Relaxed structures: F-43m ZnS(110) on Pbam Ca2SnO4(101)

3 cells of ZnS(110) on 1 of Ca2SnO4(101), with [1-1-2] along [10-1]; the film is strained by +4.1% and +0.5% in the plane and −1.3% along its normal. The learned potential PET-MAD placed the film on the substrate, for up to three pairs of terminations. DFT then relaxed up to 6 Å on each side of the interface, with the rest of the substrate held and the rest of the film rigid, and the same atoms of each slab alone.

The strained slab of F-43m ZnS(110) alone (30 S and 30 Zn atoms), relaxed in r2SCAN+rVV10:
60
Lattice="6.612 0 0 0 9.6804 0 0 0 30.24" pbc="T T F"
S 2.921 0.711 6.605
S 5.124 3.937 6.606
S 0.716 7.164 6.606
Zn 4.861 1.75 7.144
Zn 0.452 4.977 7.144
Zn 2.656 8.204 7.143
Zn 1.856 1.507 8.497
Zn 4.06 4.734 8.498
Zn 6.265 7.961 8.498
S 6.28 0.66 8.575
S 1.872 3.887 8.575
S 4.076 7.115 8.574
S 2.962 0.67 10.426
S 5.166 3.896 10.426
S 0.759 7.122 10.427
Zn 5.159 1.515 10.462
Zn 0.752 4.741 10.461
Zn 2.955 7.969 10.462
S 6.283 0.657 12.311
Zn 1.861 1.504 12.312
S 1.875 3.884 12.311
Zn 4.065 4.731 12.312
S 4.079 7.111 12.311
Zn 6.269 7.957 12.312
S 2.977 0.657 14.184
Zn 5.167 1.504 14.186
S 5.181 3.884 14.184
Zn 0.759 4.731 14.186
S 0.773 7.111 14.184
Zn 2.963 7.957 14.186
S 6.283 0.657 16.058
Zn 1.861 1.504 16.059
S 1.875 3.884 16.058
Zn 4.065 4.731 16.059
S 4.079 7.111 16.058
Zn 6.269 7.957 16.059
S 2.977 0.657 17.931
Zn 5.167 1.504 17.932
S 5.181 3.884 17.931
Zn 0.759 4.731 17.932
S 0.773 7.111 17.931
Zn 2.963 7.957 17.932
S 6.27 0.663 19.818
Zn 1.855 1.509 19.78
S 1.862 3.89 19.818
Zn 4.059 4.736 19.78
S 4.066 7.117 19.818
Zn 6.263 7.962 19.78
S 2.972 0.655 21.671
Zn 5.16 1.502 21.745
S 5.176 3.882 21.671
Zn 0.752 4.728 21.745
S 0.768 7.109 21.671
Zn 2.956 7.955 21.745
Zn 1.56 1.748 23.1
Zn 3.764 4.975 23.1
Zn 5.968 8.201 23.1
S 6.229 0.708 23.635
S 1.821 3.935 23.635
S 4.025 7.162 23.635
